Relaxed structures: In0.125Ga0.875As0.8125P0.1875/Al0.75Ga0.25As on GaAs(001)

Each layer is strained to the substrate's lattice, and an alloy is one quasirandom cell.

A superlattice of the two layers (Al19As43Ga25In4P5), relaxed in r2SCAN:
96
Lattice="7.9917 0 0 0 7.9917 0 0 0 34.0472" pbc="T T T"
Ga 0.018 4.037 0.699
Ga 3.975 4.019 0.689
In 0.067 7.964 0.727
Ga 3.927 7.974 0.73
As 2.006 4.009 2.148
As 5.986 4.107 2.074
As 5.896 7.886 2.13
P 2.098 7.982 2.229
Ga 2.027 1.97 3.541
In 5.987 2.008 3.576
Ga 2.06 6.022 3.582
Ga 5.931 5.993 3.626
As 0.112 1.982 5.045
As 0.014 6.01 4.969
P 3.98 5.998 4.997
As 3.9 1.994 5.072
Ga 0.028 4.013 6.394
Ga 3.975 4.056 6.361
Ga 3.94 7.934 6.41
Ga 0.062 7.974 6.441
As 2.021 4.017 7.794
As 5.976 4.003 7.767
P 2.008 7.973 7.807
As 5.989 7.985 7.787
Ga 2.02 1.964 9.149
Ga 5.969 2.002 9.194
Ga 2.013 6.031 9.156
Ga 5.976 5.99 9.202
As 0.025 5.931 10.531
As 3.978 1.976 10.633
As 0.015 2.066 10.552
As 3.965 6.015 10.612
Ga 0.039 4.019 12.013
Ga 3.968 4.009 12.007
In 0.062 7.975 12.097
Ga 3.938 7.977 12.08
As 5.993 4.093 13.372
As 2.012 3.998 13.48
As 5.892 7.893 13.499
P 2.108 7.984 13.58
Ga 2.039 1.973 14.89
In 5.988 2.033 14.925
Ga 2.066 6.012 14.917
Ga 5.933 5.961 14.946
As 0.011 5.992 16.294
P 3.99 5.972 16.334
As 0.12 1.991 16.391
As 3.905 2.007 16.435
Al 0.033 4.016 17.742
Al 3.982 7.919 17.724
Ga 3.965 4.058 17.751
Al 0.022 7.963 17.75
As 5.997 4.004 19.13
As 5.989 7.976 19.132
As 1.995 4.025 19.196
As 2.01 7.955 19.173
Al 5.985 1.995 20.541
Al 2.007 1.989 20.558
Al 1.995 5.996 20.62
Al 5.996 5.99 20.565
As 4 1.996 21.976
As 7.987 1.996 21.959
As 4.009 5.992 21.996
As 7.976 5.992 22.001
Ga 4.001 0.003 23.405
Al 7.987 0.009 23.391
Ga 3.999 3.99 23.407
Al 7.988 3.984 23.393
As 1.99 0.001 24.81
As 5.999 0 24.815
As 1.99 3.994 24.814
As 5.999 3.994 24.818
Al 1.993 1.997 26.223
Ga 5.992 1.996 26.227
Al 1.992 5.995 26.226
Al 5.992 5.995 26.231
As 3.993 1.986 27.629
As 7.989 1.997 27.646
As 3.993 6.008 27.635
As 7.987 5.996 27.651
Ga 4 3.991 29.023
Al 3.997 0.006 29.067
Al 7.983 0.005 29.067
Al 7.977 3.993 29.061
As 2.012 3.983 30.437
As 1.995 0.019 30.477
As 5.988 0.008 30.495
As 5.968 3.993 30.475
Al 2.014 5.978 31.836
Al 2.009 2.021 31.894
Al 5.97 2.008 31.914
Al 5.962 5.989 31.893
As 0.02 5.911 33.208
As 0.002 2.091 33.279
As 3.957 6.006 33.307
As 3.98 1.991 33.354
